Relaxed point defects in Dy3ThRu3 (R3m)

Each is one defect in a periodic cell, named by the atoms that it adds and removes. Nearby atoms may have rearranged, and its site needn't be the most stable one. Unless it was free, the lattice is the bulk crystal's, which may come from another functional.

One Ru vacancy (Dy24Ru23Th8), relaxed in r2SCAN:
55
Lattice="9.4762 -5.4711 -3.986 -9.4762 -5.4711 -3.986 0 10.9422 -3.986" pbc="T T T"
Dy 0.012 -3.227 -9.99
Dy -2.786 1.601 -9.975
Dy 2.79 1.608 -9.973
Ru -2.297 -1.352 -9.121
Ru 2.306 -1.329 -9.149
Ru -0.033 2.668 -9.142
Th 0.015 -0.002 -8.703
Dy 0.009 -8.696 -7.987
Dy -2.748 -3.885 -7.973
Dy 2.797 -3.867 -7.987
Dy -4.73 -0.494 -7.96
Dy 4.733 -0.484 -7.965
Dy -7.534 4.343 -7.994
Dy 7.524 4.35 -7.965
Dy -2.002 4.386 -8.035
Dy 1.917 4.364 -8.002
Ru -2.273 -6.826 -7.171
Ru 0.037 -2.825 -7.171
Ru -7.033 1.396 -7.15
Ru -2.436 1.427 -7.153
Ru -4.741 5.418 -7.15
Ru 2.311 -6.805 -7.133
Ru 2.428 1.406 -7.144
Ru 7.039 1.407 -7.107
Ru 4.735 5.401 -7.144
Th 0.01 -5.477 -6.751
Th 4.717 2.748 -6.682
Th -4.748 2.751 -6.702
Dy -4.768 -5.992 -6.013
Dy 4.741 -5.956 -5.987
Dy -7.5 -1.141 -5.974
Dy -1.932 -1.082 -6.013
Dy 1.959 -1.123 -5.989
Dy 7.539 -1.133 -6.004
Dy -0.005 2.259 -6.003
Dy 2.779 7.082 -6.003
Dy -2.809 7.093 -5.886
Ru 7.042 -4.068 -5.163
Ru 2.411 -4.041 -5.156
Ru 2.307 4.139 -5.156
Ru -2.317 4.154 -5.183
Ru -0.017 8.136 -5.183
Ru -6.984 -4.06 -5.119
Ru -4.714 -0.128 -5.119
Ru 4.76 -0.07 -5.135
Th 4.747 -2.747 -4.717
Th 0.007 5.467 -4.735
Th -4.656 -2.783 -4.636
Dy -0.061 -3.195 -4.049
Dy -2.79 1.618 -4.008
Dy 2.801 1.608 -3.974
Ru -2.325 -1.339 -3.164
Ru 2.284 -1.34 -3.167
Ru 0.013 2.657 -3.164
Th -0.018 0.001 -2.716

One interstitial H atom (Dy15HRu15Th5), relaxed in r2SCAN with the lattice free:
36
Lattice="4.7318 8.2179 0.0001 -14.2209 -8.2032 0.0014 23.7 13.673 9.971" pbc="T T T"
Ru -4.752 -0.085 0.815
Ru -2.325 4.127 0.824
Ru 2.295 4.111 0.818
Th -0.015 5.458 1.248
Dy -2.807 1.595 1.983
Dy 4.736 4.96 1.979
Dy 7.524 9.804 1.982
Ru -0.013 2.644 2.816
Ru 2.423 6.856 2.811
Ru 7.036 6.851 2.82
Th 4.727 8.192 3.233
Dy 9.475 7.69 3.947
Dy 1.936 4.327 3.961
Dy 12.268 12.541 3.974
Ru 4.741 5.375 4.81
Ru 7.158 9.593 4.8
Ru 11.783 9.59 4.806
Th 9.47 10.939 5.236
Dy 6.674 7.066 5.948
Dy 17.011 15.284 5.947
Dy 14.219 10.407 5.952
Ru 9.531 8.215 6.713
Ru 16.533 12.328 6.792
Ru 11.921 12.361 6.821
Th 14.233 13.613 7.235
H 8.216 7.602 7.811
Dy 11.424 9.819 7.958
Dy 16.996 9.827 7.966
Dy 18.941 13.168 7.964
Ru 14.222 10.85 8.793
Ru 16.611 15.066 8.773
Ru 21.179 15.034 8.869
Th 14.187 8.187 9.239
Dy 16.159 12.543 9.967
Dy 23.703 15.906 9.969
Dy 26.489 20.733 9.962

One Dy vacancy (Dy23Ru24Th8), relaxed in r2SCAN:
55
Lattice="9.4762 -5.4711 -3.986 -9.4762 -5.4711 -3.986 0 10.9422 -3.986" pbc="T T T"
Dy -2.789 1.566 -9.967
Dy 2.792 1.608 -9.972
Dy -0.083 -3.224 -9.916
Ru -2.27 -1.312 -9.157
Ru 2.322 -1.342 -9.163
Ru 0.002 2.65 -9.135
Th 0.001 -0.003 -8.705
Dy 0.01 -8.661 -7.977
Dy 2.768 -3.885 -7.977
Dy 4.739 -0.484 -7.988
Dy -4.764 -0.44 -7.989
Dy -7.492 4.335 -8.01
Dy -1.953 4.348 -7.989
Dy 1.996 4.319 -8.016
Dy 7.527 4.345 -7.988
Ru 7.119 1.361 -7.304
Ru 2.316 -6.808 -7.164
Ru -7.064 1.413 -7.16
Ru -4.743 5.406 -7.194
Ru -2.245 -6.919 -7.118
Ru 0.131 -2.803 -7.118
Ru -2.445 1.384 -7.137
Ru 2.462 1.412 -7.132
Ru 4.746 5.369 -7.132
Th -0.168 -5.374 -6.766
Th -4.741 2.744 -6.691
Th 4.874 2.657 -6.512
Dy -4.639 -5.844 -6.114
Dy -1.996 -1.267 -6.114
Dy 4.741 -5.957 -5.986
Dy -7.538 -1.119 -5.986
Dy 1.988 -1.103 -5.981
Dy 0.004 2.259 -6.015
Dy -2.791 7.082 -6.038
Dy 2.784 7.074 -6.015
Dy 7.489 -1.052 -5.93
Ru -7.033 -4.063 -5.173
Ru 7.062 -4.076 -5.177
Ru -4.735 -0.085 -5.173
Ru 4.739 -0.114 -5.171
Ru -2.311 4.126 -5.174
Ru 2.321 4.131 -5.159
Ru 0.009 8.145 -5.174
Ru -2.425 -4.071 -5.137
Ru 2.444 -4.063 -5.149
Th -4.749 -2.73 -4.698
Th 4.741 -2.735 -4.719
Th -0.002 5.472 -4.691
Dy -0.004 -3.218 -4.003
Dy -2.762 1.586 -4.024
Dy 2.737 1.611 -4.003
Ru -2.315 -1.331 -3.208
Ru 2.317 -1.31 -3.151
Ru -0.018 2.676 -3.174
Th -0.009 -0.001 -2.705

One Th vacancy (Dy24Ru24Th7), relaxed in r2SCAN:
55
Lattice="9.4762 -5.4711 -3.986 -9.4762 -5.4711 -3.986 0 10.9422 -3.986" pbc="T T T"
Dy 0 -2.922 -9.843
Dy -2.531 1.461 -9.843
Dy 2.531 1.461 -9.843
Ru -2.467 -1.424 -9.19
Ru 2.467 -1.424 -9.19
Ru 0 2.849 -9.19
Dy 0 -8.693 -8.025
Dy -2.791 -3.895 -7.984
Dy 2.791 -3.895 -7.984
Dy -4.769 -0.47 -7.984
Dy 4.769 -0.47 -7.984
Dy -7.528 4.346 -8.025
Dy 7.528 4.346 -8.025
Dy -1.977 4.365 -7.984
Dy 1.977 4.365 -7.984
Ru -2.336 -6.878 -7.163
Ru 2.336 -6.878 -7.163
Ru -7.124 1.415 -7.163
Ru 7.124 1.415 -7.163
Ru -4.788 5.462 -7.163
Ru 4.788 5.462 -7.163
Ru 0 -2.998 -7.023
Ru -2.596 1.499 -7.023
Ru 2.596 1.499 -7.023
Th 0 -5.537 -6.69
Th -4.795 2.769 -6.69
Th 4.795 2.769 -6.69
Dy -1.898 -1.096 -6.185
Dy 1.898 -1.096 -6.185
Dy 0 2.192 -6.185
Dy -4.751 -5.943 -5.994
Dy 4.751 -5.943 -5.994
Dy -7.522 -1.143 -5.994
Dy 7.522 -1.143 -5.994
Dy -2.771 7.086 -5.994
Dy 2.771 7.086 -5.994
Ru -7.072 -4.083 -5.178
Ru 7.072 -4.083 -5.178
Ru 0 8.166 -5.178
Ru -2.456 -4.061 -5.145
Ru 2.456 -4.061 -5.145
Ru -4.745 -0.097 -5.145
Ru 4.745 -0.097 -5.145
Ru -2.288 4.158 -5.145
Ru 2.288 4.158 -5.145
Th -4.753 -2.744 -4.652
Th 4.753 -2.744 -4.652
Th 0 5.488 -4.652
Dy 0 -3.192 -4.037
Dy -2.765 1.596 -4.037
Dy 2.765 1.596 -4.037
Ru -2.306 -1.332 -3.216
Ru 2.306 -1.332 -3.216
Ru 0 2.663 -3.216
Th 0 0 -2.761
